Relaxed surfaces of ZnGa2GeP4 (I-42m)

Miller indices refer to the conventional cell with roughly a = 5.5 Å, c = 10.8 Å. A slab's termination, or an adsorbate's site, needn't be the most stable one. Unless it was free, the lattice is the bulk crystal's, which may come from another functional.

A (102) slab with H added as an adsorbate (8 Ga, 4 Ge, 1 H, 16 P and 4 Zn atoms, net moment 1 μB), relaxed in r2SCAN with the first 16 atoms held:
33
Lattice="5.4496 0 0 0 15.3533 0 0 0 19.7282" pbc="T T F"
P 4.15 7.688 5.479
P 4.043 11.527 5.485
P 4.147 3.787 5.561
P 4.043 15.279 5.566
Zn 2.972 5.775 6.095
Ga 2.957 1.922 6.196
Ga 2.993 9.529 6.154
Ge 2.976 13.354 6.204
Ga 5.252 7.623 7.548
Zn 5.331 11.465 7.549
Ga 5.381 15.336 7.539
Ge 5.296 3.842 7.564
P 1.227 5.721 7.649
P 1.217 1.926 7.708
P 1.24 9.543 7.691
P 1.262 13.392 7.71
P 3.955 3.832 9.524
P 3.95 11.456 9.532
P 4.02 15.285 9.515
Zn 2.677 1.852 9.609
P 3.954 7.644 9.581
Ga 2.521 5.753 9.668
Ge 2.584 9.538 9.66
Ga 2.616 13.4 9.698
Ga 0.204 3.98 11.086
Zn 0.252 7.616 11.128
Ga 0.242 11.437 11.06
P 1.117 1.819 11.41
Ge 5.314 15.176 11.432
P 1.44 9.567 11.666
P 1.34 13.396 11.694
P 1.452 5.715 11.778
H 1.795 1.812 12.648

A (102) slab with H added as an adsorbate (8 Ga, 4 Ge, 1 H, 16 P and 4 Zn atoms, net moment 1 μB), relaxed in r2SCAN with the first 16 atoms held:
33
Lattice="5.4496 0 0 0 15.3533 0 0 0 19.7282" pbc="T T F"
P 4.15 7.688 5.479
P 4.043 11.527 5.485
P 4.147 3.787 5.561
P 4.043 15.279 5.566
Zn 2.972 5.775 6.095
Ga 2.957 1.922 6.196
Ga 2.993 9.529 6.154
Ge 2.976 13.354 6.204
Ga 5.252 7.623 7.548
Zn 5.331 11.465 7.549
Ga 5.381 15.336 7.539
Ge 5.296 3.842 7.564
P 1.227 5.721 7.649
P 1.217 1.926 7.708
P 1.24 9.543 7.691
P 1.262 13.392 7.71
P 3.965 3.768 9.536
P 3.959 11.466 9.533
P 4.024 15.319 9.515
Ga 2.61 5.718 9.579
P 3.939 7.665 9.573
Zn 2.566 1.822 9.697
Ge 2.577 9.572 9.65
Ga 2.635 13.431 9.704
Ga 0.238 3.564 11.08
Zn 0.193 7.804 11.12
Ga 0.252 11.502 11.065
Ge 5.399 15.294 11.409
P 1.161 5.675 11.468
P 1.468 9.624 11.69
P 1.342 13.439 11.677
P 1.371 1.751 11.78
H 2.082 5.577 12.538

A (102) slab with H added as an adsorbate (8 Ga, 4 Ge, 1 H, 16 P and 4 Zn atoms, net moment 1 μB), relaxed in r2SCAN with the first 16 atoms held:
33
Lattice="5.4496 0 0 0 15.3533 0 0 0 19.7282" pbc="T T F"
P 4.15 7.688 5.479
P 4.043 11.527 5.485
P 4.147 3.787 5.561
P 4.043 15.279 5.566
Zn 2.972 5.775 6.095
Ga 2.957 1.922 6.196
Ga 2.993 9.529 6.154
Ge 2.976 13.354 6.204
Ga 5.252 7.623 7.548
Zn 5.331 11.465 7.549
Ga 5.381 15.336 7.539
Ge 5.296 3.842 7.564
P 1.227 5.721 7.649
P 1.217 1.926 7.708
P 1.24 9.543 7.691
P 1.262 13.392 7.71
P 3.955 3.765 9.529
P 3.949 11.47 9.528
P 4.028 15.315 9.502
Ga 2.592 5.708 9.615
P 3.932 7.656 9.568
Zn 2.565 1.817 9.708
Ge 2.575 9.572 9.651
Ga 2.632 13.434 9.711
Ga 0.24 3.565 11.08
Zn 0.192 7.8 11.12
Ga 0.24 11.501 11.056
P 1.125 5.672 11.447
Ge 5.386 15.287 11.396
P 1.457 9.626 11.685
P 1.333 13.437 11.668
P 1.363 1.74 11.766
H 4.39 15.22 12.561

A (102) slab with H added as an adsorbate (8 Ga, 4 Ge, 1 H, 16 P and 4 Zn atoms, net moment 1 μB), relaxed in r2SCAN with the first 16 atoms held:
33
Lattice="5.4496 0 0 0 15.3533 0 0 0 19.7282" pbc="T T F"
P 4.15 7.688 5.479
P 4.043 11.527 5.485
P 4.147 3.787 5.561
P 4.043 15.279 5.566
Zn 2.972 5.775 6.095
Ga 2.957 1.922 6.196
Ga 2.993 9.529 6.154
Ge 2.976 13.354 6.204
Ga 5.252 7.623 7.548
Zn 5.331 11.465 7.549
Ga 5.381 15.336 7.539
Ge 5.296 3.842 7.564
P 1.227 5.721 7.649
P 1.217 1.926 7.708
P 1.24 9.543 7.691
P 1.262 13.392 7.71
P 3.968 3.81 9.533
P 4.011 11.459 9.546
P 3.995 15.3 9.524
P 3.93 7.649 9.574
Ge 2.61 9.593 9.619
Zn 2.619 1.874 9.676
Ga 2.526 5.72 9.677
Ga 2.633 13.353 9.696
Ge 0.269 15.336 11.032
Ga 0.273 3.776 11.066
Zn 0.212 7.424 11.131
P 1.124 9.575 11.388
Ga 5.303 11.598 11.551
P 1.336 1.818 11.74
P 1.343 13.448 11.672
P 1.444 5.607 11.764
H 4.423 11.486 12.825

A (102) slab (8 Ga, 4 Ge, 16 P and 4 Zn atoms), relaxed in r2SCAN with the first 16 atoms held:
32
Lattice="5.4496 0 0 0 15.3533 0 0 0 19.7282" pbc="T T F"
P 4.15 7.688 5.479
P 4.043 11.527 5.485
P 4.147 3.787 5.561
P 4.043 15.279 5.566
Zn 2.972 5.775 6.095
Ga 2.957 1.922 6.196
Ga 2.993 9.529 6.154
Ge 2.976 13.354 6.204
Ga 5.252 7.623 7.548
Zn 5.331 11.465 7.549
Ga 5.381 15.336 7.539
Ge 5.296 3.842 7.564
P 1.227 5.721 7.649
P 1.217 1.926 7.708
P 1.24 9.543 7.691
P 1.262 13.392 7.71
P 3.966 3.814 9.537
P 3.942 11.431 9.52
P 3.985 15.318 9.518
P 3.952 7.637 9.579
Zn 2.606 1.894 9.675
Ga 2.528 5.734 9.683
Ge 2.571 9.516 9.664
Ga 2.656 13.373 9.692
Ge 0.249 0.006 11.027
Ga 0.232 11.435 11.035
Ga 0.269 3.824 11.078
Zn 0.247 7.583 11.135
P 1.323 1.829 11.746
P 1.422 9.571 11.668
P 1.313 13.432 11.664
P 1.424 5.668 11.75
